Relaxed structures from a DFT study of interstitial H in amorphous InGaZnO4

They can include metastable forms and reference structures, such as a clean host or a free molecule. Learned potentials proposed many of the starting structures, and made any amorphous part.

A periodic cell (Ga24HIn24O96Zn24, charge -1), relaxed in HSE06:
169
Lattice="12.8387 0 0 0 12.8387 0 0 0 12.8387" pbc="T T T"
O 3.601 3.077 0.01
O 2.391 6.077 0.186
O 12.635 9.335 0.164
In 12.682 12.583 0.183
O 6.627 3.717 0.34
In 6.533 12.185 0.35
O 9.822 6.517 0.414
O 9.904 9.659 0.513
O 7.077 9.972 0.514
Zn 3.065 10.563 0.523
Zn 11.389 2.75 0.593
In 8.476 8.145 0.609
In 0.792 7.633 0.725
Zn 9.382 11.52 0.829
In 1.644 2.359 0.9
Ga 5.227 2.722 0.925
O 2.728 8.555 1.005
O 5.397 0.931 1.103
O 4.995 6.117 1.118
Zn 8.347 3.587 1.402
O 4.779 11.148 1.434
O 1.524 11.664 1.351
O 11.199 11.889 1.532
O 12.639 1.483 1.59
Ga 3.424 5.223 1.627
Zn 11.573 9.955 1.706
Zn 10.945 5.946 1.915
O 7.948 12.241 1.93
O 10.594 3.986 2.004
O 1.956 4.017 2.183
O 12.801 6.627 2.343
Zn 4.232 12.768 2.307
O 2.659 1.226 2.445
O 4.63 3.615 2.498
O 7.624 8.169 2.534
In 6.222 9.883 2.467
O 7.496 2.301 2.696
O 7.68 5.147 2.716
Zn 6.112 6.701 2.697
Ga 3.113 8.128 2.852
Zn 11.681 0.344 2.961
Ga 1.703 12.486 2.979
O 2.879 6.309 3.075
Ga 8.267 0.732 3.158
O 4.886 8.42 3.171
O 10.101 1.357 3.474
O 10.121 6.672 3.493
O 11.357 9.312 3.515
Ga 10.686 3.148 3.619
O 1.719 9.046 3.557
In 3.032 2.858 3.709
In 6.382 3.786 3.689
In 0.883 5.234 3.709
Zn 9.279 8.364 3.696
Zn 12.837 8.11 3.821
O 3.202 11.924 3.985
Ga 8.834 5.586 4.101
O 0.33 12.758 4.098
O 12.342 3.648 4.312
O 5.545 5.703 4.339
O 6.114 10.525 4.42
O 9.36 3.885 4.703
O 8.168 12.697 4.774
O 2.477 4.446 4.925
Zn 2.258 10.292 4.911
O 4.239 1.931 5.039
Ga 3.811 5.769 5.042
O 0.099 6.657 5.08
Zn 5.105 8.918 5.183
O 9.03 9.464 5.186
Zn 4.155 0.041 5.464
O 3.488 7.494 5.504
In 10.985 10.02 5.493
Zn 9.752 0.603 5.608
O 6.766 3.324 5.627
O 8.316 6.35 5.684
Ga 7.057 11.481 5.653
O 10.955 12.011 5.766
H 11.041 1.728 5.909
O 0.644 10.438 6.025
In 0.062 12.452 6.217
In 12.242 3.183 6.345
Ga 8.511 3.436 6.341
O 3.698 10.034 6.268
O 5.912 12.816 6.407
In 6.434 6.069 6.649
O 6.188 8.148 6.602
In 4.871 3.031 6.668
O 4.568 5.074 6.721
Zn 8.077 8.772 6.689
O 0.566 1.528 6.825
Ga 12.731 6.533 6.845
O 8.622 1.627 7.038
O 2.762 12.722 6.957
O 10.369 3.769 7.225
O 11.476 9.016 7.216
O 0.486 4.74 7.255
Zn 9.418 6.035 7.338
O 7.392 10.599 7.256
In 3.043 8.178 7.356
Ga 6.96 0.902 7.633
O 7.939 4.653 7.665
O 0.991 7.737 7.729
Ga 3.251 11.137 7.691
O 3.075 2.797 7.828
Ga 2.039 1.31 7.887
O 11.261 6.275 7.947
Ga 0.244 9.799 7.87
O 6.031 2.376 8.237
O 8.836 7.729 8.227
Zn 5.963 9.691 8.256
O 12.523 11.578 8.254
In 2.21 4.556 8.436
O 2.085 9.944 8.501
In 10.103 2.208 8.554
O 3.021 6.388 8.704
O 6.274 6.242 8.891
O 4.466 8.553 8.913
Zn 10.513 8.631 8.886
O 4.522 11.219 8.987
Ga 11.787 4.916 9.108
O 7.181 0.053 9.233
O 12.028 3.064 9.218
In 6.928 3.949 9.385
O 10.294 0.423 9.523
O 1.446 0.779 9.544
Ga 4.646 6.778 9.456
Ga 0.967 7.551 9.645
Ga 11.377 11.782 9.63
O 12.586 8.962 9.748
O 0.577 5.722 9.752
O 10.017 10.489 9.829
O 8.705 2.714 10.026
O 7.093 9.385 10.035
Zn 5.388 12.668 9.973
In 7.893 7.325 10.053
In 8.1 11.28 10.091
Zn 3.527 9.849 10.202
O 2.193 3.612 10.41
O 5.266 3.929 10.628
O 10.688 5.127 10.591
O 4.037 1.028 10.7
In 0.248 2.122 10.741
O 9.987 7.966 10.818
Ga 2.483 0.048 10.921
O 7.756 5.309 10.885
Ga 3.844 2.88 10.987
O 2.01 8.168 11.06
O 4.475 6.502 11.237
Zn 0.75 9.946 11.275
O 6.112 11.433 11.339
O 12.144 11.375 11.306
In 9.496 1.224 11.398
Zn 9.211 4.153 11.361
O 2.435 11.118 11.397
Zn 10.86 9.669 11.612
In 1.178 5.082 11.681
Ga 10.816 6.589 11.7
Ga 6.205 9.458 11.749
O 11.529 1.256 11.89
O 4.403 9.225 11.907
O 7.015 7.622 12.037
O 8.592 12.333 11.997
O 1.462 0.933 12.17
In 6.032 5.457 12.18
O 12.557 6.507 12.214
Ga 3.456 7.627 12.272
O 0.25 3.446 12.461
O 9.451 2.846 12.762

A periodic cell (Ga24HIn24O96Zn24, charge -1), relaxed in r2SCAN:
169
Lattice="12.8387 0 0 0 12.8387 0 0 0 12.8387" pbc="T T T"
O 2.436 6.058 0.101
O 8.441 0.315 0.243
O 12.626 9.342 0.159
In 12.616 12.528 0.215
O 9.865 6.676 0.443
O 6.652 3.774 0.53
O 7.125 10.033 0.533
Zn 3.118 10.565 0.471
In 6.538 12.313 0.475
Zn 11.327 2.74 0.581
In 0.849 7.622 0.643
O 9.9 9.834 0.612
In 8.485 8.288 0.701
In 1.565 2.357 0.76
Ga 5.165 2.771 0.881
O 2.774 8.554 0.953
O 4.964 6.226 1.074
Zn 9.306 11.648 1.106
O 5.382 1.029 1.277
O 1.484 11.603 1.323
Zn 8.413 3.387 1.385
O 4.762 11.182 1.469
O 12.595 1.56 1.607
Ga 3.402 5.246 1.576
O 11.206 11.914 1.675
Zn 11.612 9.987 1.757
O 1.874 4.043 2.037
Zn 10.837 5.959 1.968
O 10.441 3.983 2.068
O 12.722 6.676 2.26
Zn 4.19 12.786 2.34
O 2.576 1.202 2.358
O 4.532 3.71 2.439
O 7.705 11.95 2.379
O 7.685 8.299 2.645
In 6.346 10.065 2.552
Zn 6.084 6.809 2.691
O 7.553 5.335 2.828
Ga 3.156 8.183 2.785
O 7.562 2.32 2.884
Ga 1.663 12.443 2.937
Zn 11.685 0.458 3.006
O 2.833 6.35 3.025
O 4.933 8.492 3.13
Ga 8.195 0.65 3.317
O 1.734 9.096 3.463
O 11.334 9.336 3.547
O 10.074 1.352 3.649
In 2.937 2.829 3.596
In 6.301 3.857 3.625
In 0.733 5.217 3.563
O 10.102 6.692 3.601
Ga 10.578 3.179 3.714
Zn 9.376 8.468 3.714
Zn 0.026 8.158 3.757
O 3.168 11.938 3.982
O 0.328 12.748 4.099
Ga 8.732 5.704 4.197
O 12.289 3.631 4.269
O 5.344 5.742 4.336
O 6.121 10.537 4.557
O 9.281 3.998 4.778
O 2.295 4.386 4.786
O 4.291 1.962 4.9
Ga 3.533 5.807 4.893
Zn 2.291 10.25 4.881
O 0.13 6.697 4.976
O 8.219 12.702 4.976
Zn 5.084 8.96 5.134
O 9.084 9.461 5.304
Zn 4.115 0.062 5.421
O 3.467 7.554 5.427
In 11.055 10.042 5.57
Zn 9.841 0.68 5.739
O 6.636 3.76 5.718
O 8.149 6.377 5.823
Ga 7.072 11.496 5.757
O 0.635 10.322 5.941
O 11.008 12.053 5.926
O 3.723 10.059 6.237
In 0.188 12.388 6.215
Ga 8.377 3.331 6.253
In 12.537 3.278 6.32
In 6.111 6.081 6.389
O 5.798 12.772 6.428
O 10.686 2.395 6.453
In 4.72 3.098 6.586
O 6.138 8.191 6.597
O 0.647 1.508 6.713
O 4.128 5.108 6.669
Ga 12.634 6.725 6.739
Zn 8.068 8.636 6.673
O 8.393 1.606 7.02
O 2.745 12.686 6.962
O 0.633 4.901 7.119
O 11.627 8.697 7.085
In 3.162 8.173 7.336
Zn 9.277 6.053 7.418
O 7.457 10.6 7.386
Ga 6.762 0.95 7.637
O 1.092 7.728 7.638
O 11.188 5.986 7.665
Ga 3.345 11.137 7.697
O 3.035 2.756 7.777
Ga 0.38 9.659 7.821
Ga 2.018 1.282 7.902
O 8.684 4.229 7.854
O 5.928 2.503 8.152
O 12.773 11.464 8.204
In 2.336 4.652 8.267
O 8.887 7.749 8.317
Zn 5.971 9.633 8.264
In 10.024 2.314 8.44
O 6.159 5.836 8.543
O 2.23 9.873 8.495
O 2.991 6.513 8.841
Zn 10.661 8.672 8.844
O 4.608 8.461 8.93
O 4.618 11.153 8.994
O 11.9 3.252 9.069
Ga 11.794 5.08 9.15
O 10.157 10.563 9.11
O 7.095 0.107 9.197
In 6.99 3.934 9.321
Ga 4.761 6.668 9.402
In 8.21 11.202 9.405
O 10.957 0.716 9.459
O 1.34 0.804 9.527
Ga 11.493 11.792 9.452
Ga 1.21 7.51 9.582
O 0.583 5.762 9.702
O 12.722 8.889 9.654
O 8.712 2.616 10.054
O 7.164 9.443 10.054
Zn 5.381 12.634 10.066
In 8.116 7.463 10.233
Zn 3.57 9.796 10.211
O 2.426 3.813 10.27
O 10.569 5.405 10.491
O 3.97 1.03 10.611
In 12.636 1.886 10.572
O 5.488 3.782 10.78
O 7.779 5.388 10.774
H 9.041 12.12 10.844
Ga 2.41 0.073 10.9
Ga 3.909 2.905 10.904
O 10.133 8.195 10.871
O 2.093 8.184 11.091
Zn 9.26 4.202 11.244
O 4.635 6.469 11.189
Zn 0.779 9.922 11.194
O 12.074 11.302 11.219
O 2.436 11.118 11.349
In 9.343 1.108 11.436
O 6.071 11.549 11.474
In 1.231 4.993 11.582
Ga 10.886 6.72 11.75
Ga 6.265 9.654 11.753
Zn 10.948 9.758 11.789
O 4.483 9.226 11.895
O 1.311 0.866 12.121
O 11.35 1.125 12.058
O 7.104 7.651 12.093
O 0.148 3.356 12.208
In 6.16 5.473 12.224
O 12.612 6.441 12.188
Ga 3.597 7.583 12.269
O 9.505 2.999 12.663
O 3.565 3.04 12.772

A periodic cell (Ga24HIn24O96Zn24, charge -1), relaxed in HSE06:
169
Lattice="12.8387 0 0 0 12.8387 0 0 0 12.8387" pbc="T T T"
O 2.439 6.06 0.084
O 8.439 0.322 0.24
O 12.626 9.324 0.167
In 12.615 12.547 0.222
O 6.651 3.773 0.51
O 9.88 6.712 0.457
O 7.115 10.04 0.54
Zn 3.109 10.568 0.475
In 6.548 12.313 0.478
Zn 11.336 2.754 0.577
O 9.893 9.847 0.615
In 0.844 7.612 0.653
In 8.486 8.308 0.695
In 1.572 2.358 0.758
Ga 5.178 2.765 0.883
O 2.765 8.543 0.941
O 4.981 6.195 1.064
Zn 9.31 11.664 1.113
O 5.389 1.023 1.265
O 1.479 11.623 1.334
Zn 8.406 3.369 1.372
O 4.761 11.178 1.468
O 12.605 1.566 1.601
Ga 3.409 5.249 1.559
O 11.215 11.918 1.671
Zn 11.606 9.99 1.762
O 1.897 4.04 2.023
Zn 10.825 5.963 1.982
O 10.451 3.981 2.074
O 12.734 6.658 2.264
Zn 4.19 12.785 2.329
O 2.582 1.218 2.357
O 4.558 3.7 2.443
O 7.706 11.961 2.378
In 6.338 10.06 2.546
O 7.685 8.302 2.625
Zn 6.088 6.802 2.685
O 7.559 5.33 2.85
Ga 3.161 8.175 2.771
O 7.559 2.319 2.883
Ga 1.662 12.472 2.941
Zn 11.687 0.462 3.004
O 2.852 6.345 3.01
O 4.931 8.49 3.123
Ga 8.191 0.653 3.322
In 0.746 5.195 3.542
O 1.746 9.072 3.473
O 10.074 1.357 3.649
In 2.967 2.834 3.582
In 6.313 3.861 3.625
O 10.094 6.679 3.619
O 11.347 9.323 3.558
Ga 10.575 3.179 3.714
Zn 9.365 8.453 3.716
Zn 0.035 8.138 3.783
O 3.163 11.956 3.978
O 0.333 12.776 4.105
Ga 8.736 5.685 4.218
O 12.29 3.627 4.268
O 5.352 5.741 4.339
O 6.133 10.525 4.547
O 9.291 3.983 4.798
O 2.307 4.384 4.751
O 4.272 1.968 4.916
Ga 3.544 5.8 4.883
Zn 2.292 10.262 4.871
O 0.142 6.648 4.973
O 8.212 12.705 4.976
Zn 5.085 8.954 5.137
O 9.071 9.449 5.297
Zn 4.103 0.073 5.438
O 3.469 7.535 5.44
In 11.021 10.053 5.559
Zn 9.835 0.687 5.739
O 6.634 3.745 5.702
Ga 7.067 11.494 5.75
O 8.147 6.345 5.84
O 0.657 10.353 5.947
O 11.005 12.056 5.891
O 3.721 10.045 6.236
In 0.167 12.384 6.214
In 12.555 3.223 6.291
Ga 8.361 3.34 6.266
In 6.105 6.082 6.386
O 5.811 12.779 6.412
O 10.713 2.376 6.484
In 4.72 3.098 6.584
O 6.148 8.178 6.59
O 0.671 1.482 6.715
O 4.131 5.09 6.651
Ga 12.731 6.569 6.739
Zn 8.068 8.639 6.685
O 8.403 1.615 7.022
O 2.778 12.683 6.995
O 0.672 4.817 7.116
O 11.588 8.823 7.118
In 3.127 8.166 7.326
Zn 9.303 6.056 7.422
O 7.452 10.599 7.382
Ga 6.767 0.955 7.623
O 1.056 7.708 7.624
O 11.228 5.98 7.665
Ga 3.331 11.109 7.696
O 3.049 2.742 7.788
Ga 0.346 9.68 7.811
Ga 2.031 1.269 7.914
O 8.689 4.231 7.861
O 5.949 2.517 8.127
O 12.754 11.487 8.212
In 2.363 4.626 8.285
O 8.888 7.74 8.333
Zn 5.959 9.626 8.264
In 10.026 2.32 8.451
O 6.125 5.81 8.523
O 2.203 9.85 8.472
O 2.98 6.499 8.815
Zn 10.645 8.713 8.849
O 4.585 8.445 8.899
O 4.595 11.129 8.998
O 11.874 3.265 9.117
O 7.058 0.094 9.174
Ga 11.777 5.085 9.181
O 10.132 10.592 9.197
In 6.982 3.943 9.312
Ga 4.746 6.664 9.383
In 8.184 11.216 9.405
O 10.966 0.733 9.466
O 1.339 0.829 9.542
Ga 11.487 11.811 9.474
Ga 1.184 7.517 9.568
O 0.576 5.763 9.701
O 12.721 8.897 9.659
O 8.707 2.622 10.053
O 7.159 9.454 10.051
Zn 5.363 12.612 10.069
In 8.132 7.485 10.25
Zn 3.554 9.779 10.206
O 2.447 3.831 10.283
O 10.558 5.43 10.51
O 3.96 1.027 10.616
In 12.628 1.889 10.58
O 5.488 3.779 10.769
O 7.759 5.409 10.761
H 9 12.196 10.819
Ga 2.399 0.078 10.909
Ga 3.914 2.899 10.915
O 10.134 8.202 10.885
O 2.105 8.185 11.055
Zn 9.241 4.213 11.23
O 4.644 6.482 11.173
Zn 0.77 9.924 11.198
O 12.081 11.319 11.237
O 2.429 11.123 11.348
In 9.343 1.133 11.449
O 6.08 11.552 11.484
In 1.232 4.999 11.574
Ga 10.894 6.739 11.766
Ga 6.262 9.659 11.756
Zn 10.942 9.776 11.794
O 4.484 9.22 11.885
O 1.308 0.869 12.132
O 11.35 1.137 12.06
O 7.121 7.673 12.088
O 0.173 3.36 12.204
In 6.145 5.461 12.202
O 12.621 6.446 12.184
Ga 3.58 7.588 12.237
O 9.512 3.017 12.656
O 3.579 3.032 12.778

A periodic cell (Ga24HIn24O96Zn24, charge -1), relaxed in r2SCAN:
169
Lattice="12.8387 0 0 0 12.8387 0 0 0 12.8387" pbc="T T T"
O 3.677 3.142 0.01
O 2.47 6.187 0.139
O 12.618 9.384 0.22
In 6.616 12.168 0.154
In 12.667 12.653 0.219
O 7.035 9.952 0.407
O 6.806 3.845 0.51
O 9.834 6.646 0.5
Zn 3.047 10.655 0.506
Zn 11.44 2.817 0.614
In 8.47 8.277 0.661
O 9.884 9.823 0.704
O 5.58 1.036 0.758
In 0.823 7.69 0.765
Ga 5.339 2.816 0.862
In 1.724 2.391 0.963
O 2.772 8.648 0.951
O 5.036 6.14 1.153
Zn 9.357 11.702 1.164
O 4.772 11.277 1.31
O 1.481 11.703 1.303
Zn 8.505 3.412 1.47
O 12.675 1.591 1.613
Ga 3.453 5.236 1.602
O 11.222 12.01 1.678
Zn 11.64 10.08 1.766
O 1.973 4.143 1.996
Zn 10.85 5.996 2.016
Zn 4.469 0.171 2.141
O 10.478 4.041 2.059
O 7.614 11.973 2.131
O 12.722 6.627 2.305
In 6.237 10.085 2.418
O 2.775 1.218 2.526
O 4.702 3.574 2.51
O 7.652 8.402 2.625
Zn 6.088 6.832 2.728
Ga 3.093 8.195 2.784
O 7.598 2.307 2.9
O 7.627 5.451 2.867
Ga 1.802 12.434 2.959
Zn 11.79 0.516 3.068
O 2.916 6.364 3.056
O 4.876 8.54 3.133
Ga 7.315 0.525 3.356
In 0.914 5.185 3.548
O 1.561 8.927 3.451
O 10.138 6.869 3.619
Zn 9.357 8.633 3.6
O 11.275 9.406 3.578
Ga 10.683 3.271 3.72
In 6.443 3.931 3.666
O 5.496 0.47 3.786
O 10.348 1.497 3.81
Zn 12.661 8.028 3.814
O 3.074 11.494 3.872
In 3.474 2.582 4.008
O 0.445 12.746 4.119
Ga 8.81 5.828 4.227
O 12.384 3.723 4.275
O 5.421 5.808 4.405
O 6.17 10.488 4.567
O 9.376 4.135 4.74
O 2.441 4.334 4.739
Zn 2.076 10.132 4.867
Zn 4.675 11.792 4.872
O 8.141 12.599 4.86
Ga 3.616 5.753 4.965
O 0.16 6.6 5.027
Zn 5.058 8.802 5.137
O 8.96 9.611 5.294
H 5.863 0.641 5.515
Zn 9.768 0.725 5.515
O 3.437 7.508 5.513
In 11.074 10.132 5.584
Ga 7.663 10.986 5.57
O 6.794 3.799 5.744
O 8.257 6.462 5.885
O 10.984 12.146 5.876
O 0.498 10.29 5.992
O 3.754 10.126 6.142
In 0.196 12.424 6.232
In 12.537 3.301 6.29
Ga 8.591 3.37 6.25
O 5.621 0.324 6.413
In 4.73 2.887 6.487
In 6.207 5.961 6.472
O 10.606 2.674 6.554
O 6.189 8.134 6.571
O 4.248 4.991 6.74
Zn 8.152 8.421 6.689
Ga 0.016 6.409 6.791
O 0.458 1.542 6.917
O 8.464 1.577 6.908
O 2.374 12.603 6.928
O 0.845 4.756 7.16
O 11.364 8.987 7.269
Zn 9.432 5.994 7.446
In 3.012 8.163 7.376
O 7.47 10.59 7.402
Ga 6.881 1.013 7.634
Ga 3.223 11.168 7.594
O 11.326 5.823 7.688
O 0.935 7.716 7.715
Ga 1.954 1.244 7.933
O 3.126 2.607 7.874
O 8.674 4.261 7.893
Ga 0.206 9.715 7.896
O 6.001 2.553 8.125
Zn 5.95 9.531 8.113
In 2.542 4.535 8.32
O 8.981 7.674 8.33
O 12.54 11.51 8.274
O 2.115 9.884 8.403
In 10.029 2.276 8.498
O 6.259 5.989 8.655
O 2.998 6.456 8.827
O 4.507 8.512 8.867
O 4.497 11.233 8.889
Zn 10.551 8.761 9.025
O 7.112 0.134 9.182
O 11.896 3.164 9.251
In 6.99 3.951 9.338
Ga 11.787 4.996 9.281
Ga 4.742 6.737 9.404
O 10.276 0.459 9.491
In 7.985 11.145 9.539
O 1.345 0.773 9.602
Ga 1.02 7.53 9.649
Ga 11.371 11.838 9.61
O 12.6 8.939 9.737
O 0.568 5.74 9.771
O 9.957 10.564 9.802
O 7.085 9.205 9.905
Zn 5.34 12.646 9.951
O 8.698 2.68 10.094
Zn 3.499 9.871 10.137
In 8.072 7.306 10.169
O 2.299 3.669 10.367
O 10.573 5.371 10.604
O 4.02 1.017 10.667
In 0.227 2.182 10.738
O 5.407 3.864 10.739
O 7.781 5.322 10.837
Ga 2.45 0.075 10.951
Ga 3.906 2.882 10.991
O 10.014 8.143 10.973
O 2.043 8.25 11.021
O 6.284 11.358 11.108
O 4.599 6.539 11.199
Zn 0.691 9.95 11.303
O 12.068 11.38 11.326
In 9.515 1.197 11.404
Zn 9.243 4.17 11.363
O 2.401 11.128 11.365
Ga 6.242 9.428 11.628
In 1.278 5.106 11.68
Ga 10.875 6.738 11.823
O 4.439 9.264 11.797
Zn 10.722 9.899 11.763
O 11.561 1.253 11.885
O 7.073 7.594 12.072
O 1.497 0.999 12.216
In 6.122 5.497 12.229
O 12.632 6.572 12.2
Ga 3.497 7.681 12.197
O 0.252 3.502 12.422
O 8.627 12.501 12.365
O 9.566 2.889 12.746

A periodic cell (Ga24HIn24O96Zn24, charge -1), relaxed in HSE06:
169
Lattice="12.8387 0 0 0 12.8387 0 0 0 12.8387" pbc="T T T"
O 3.71 3.206 0.052
O 2.468 6.183 0.12
In 6.599 12.153 0.138
O 12.621 9.355 0.242
In 12.703 12.654 0.21
O 7.012 9.956 0.383
O 6.822 3.834 0.496
O 9.853 6.681 0.499
Zn 11.476 2.82 0.597
Zn 2.983 10.676 0.555
In 8.462 8.284 0.651
O 9.861 9.834 0.695
O 5.593 1.021 0.78
In 0.824 7.667 0.757
In 1.753 2.368 0.943
Ga 5.369 2.805 0.884
O 2.76 8.633 0.946
O 5.042 6.092 1.136
Zn 9.346 11.718 1.15
O 4.753 11.264 1.316
Zn 8.514 3.365 1.444
O 1.438 11.713 1.373
O 12.704 1.59 1.595
Ga 3.446 5.218 1.565
O 11.22 12.022 1.652
Zn 11.632 10.095 1.752
O 1.998 4.11 2.009
Zn 10.863 5.989 2.003
O 10.506 4.025 2.053
O 7.591 11.946 2.124
Zn 4.473 0.158 2.157
O 12.75 6.613 2.307
In 6.224 10.072 2.4
O 2.782 1.223 2.539
O 4.756 3.534 2.539
O 7.664 8.419 2.599
Zn 6.071 6.789 2.722
Ga 3.103 8.175 2.77
O 7.612 2.268 2.892
O 7.619 5.438 2.881
Zn 11.802 0.516 3.037
O 2.936 6.349 3.039
Ga 1.798 12.466 3.004
O 4.886 8.517 3.111
Ga 7.289 0.492 3.345
In 0.938 5.177 3.545
O 1.603 8.909 3.491
O 10.134 6.858 3.6
Zn 9.374 8.627 3.564
O 11.294 9.394 3.573
Ga 10.709 3.268 3.715
In 6.48 3.897 3.68
O 5.49 0.439 3.807
Zn 12.698 8.016 3.814
O 10.397 1.498 3.856
O 3.062 11.504 3.901
In 3.481 2.606 3.999
O 0.431 12.778 4.144
Ga 8.83 5.799 4.21
O 12.403 3.726 4.28
O 5.434 5.79 4.418
O 6.148 10.453 4.559
O 9.376 4.104 4.706
O 2.457 4.354 4.741
O 8.11 12.55 4.848
Zn 2.073 10.152 4.888
Zn 4.661 11.769 4.922
Ga 3.641 5.761 4.972
O 0.162 6.574 5.029
Zn 5.064 8.78 5.128
O 8.967 9.598 5.273
H 5.817 0.649 5.484
Zn 9.72 0.661 5.476
O 3.469 7.524 5.534
In 11.081 10.129 5.559
Ga 7.639 10.937 5.562
O 6.827 3.787 5.739
O 8.308 6.398 5.884
O 10.963 12.124 5.887
O 0.479 10.303 5.988
O 3.787 10.191 6.245
In 0.16 12.437 6.235
In 12.556 3.311 6.281
Ga 8.638 3.387 6.265
O 5.615 0.369 6.403
In 4.715 2.873 6.481
In 6.242 5.889 6.47
O 6.263 8.052 6.49
O 10.607 2.84 6.639
Zn 8.249 8.313 6.587
O 4.267 4.977 6.739
Ga 0.035 6.387 6.793
O 8.51 1.577 6.884
O 2.302 12.617 6.874
O 0.388 1.547 6.955
O 0.859 4.743 7.185
O 11.341 9.005 7.252
In 3.003 8.201 7.375
O 7.427 10.573 7.39
Zn 9.463 5.966 7.488
Ga 6.903 1.05 7.588
O 11.354 5.829 7.715
O 0.928 7.711 7.702
Ga 3.115 11.216 7.659
O 3.099 2.616 7.837
Ga 1.93 1.253 7.907
O 8.614 4.283 7.904
Ga 0.171 9.718 7.886
O 6.013 2.572 8.105
Zn 6.125 9.255 8.053
In 2.582 4.555 8.31
O 8.974 7.661 8.327
O 12.516 11.51 8.281
O 2.061 9.855 8.39
In 10.066 2.275 8.522
O 6.24 6.028 8.647
O 3.029 6.493 8.78
O 4.517 8.606 8.845
Zn 10.529 8.773 9.009
O 7.067 0.105 9.105
O 3.907 11.647 9.235
O 11.906 3.164 9.328
In 6.981 3.965 9.334
Ga 11.816 4.991 9.297
Ga 4.741 6.803 9.399
O 10.283 0.469 9.506
In 7.94 11.132 9.489
O 1.388 0.794 9.594
Ga 1.006 7.553 9.628
Ga 11.342 11.827 9.611
O 12.575 8.94 9.729
O 0.582 5.765 9.778
O 9.906 10.577 9.778
O 7.098 9.174 9.895
Zn 5.35 12.726 9.972
O 8.71 2.671 10.082
In 8.101 7.296 10.184
Zn 3.417 9.917 10.2
O 2.364 3.735 10.357
O 10.579 5.394 10.594
O 5.431 3.888 10.748
O 4.064 1.084 10.792
In 0.258 2.14 10.754
O 7.783 5.328 10.828
Ga 2.531 0.026 10.871
Ga 3.923 2.925 11.034
O 10.013 8.146 10.967
O 2.042 8.248 10.996
O 6.301 11.355 11.066
O 4.61 6.565 11.187
Zn 9.256 4.17 11.329
Zn 0.64 9.947 11.324
O 12.009 11.369 11.335
In 9.538 1.205 11.412
O 2.303 11.125 11.482
Ga 6.236 9.418 11.607
In 1.287 5.106 11.659
Zn 10.663 9.918 11.749
Ga 10.884 6.749 11.82
O 4.439 9.255 11.77
O 11.582 1.239 11.89
O 7.087 7.596 12.065
O 1.543 0.968 12.19
In 6.118 5.482 12.211
O 12.631 6.546 12.212
Ga 3.485 7.689 12.178
O 0.307 3.485 12.404
O 8.598 12.566 12.392
O 9.601 2.901 12.724
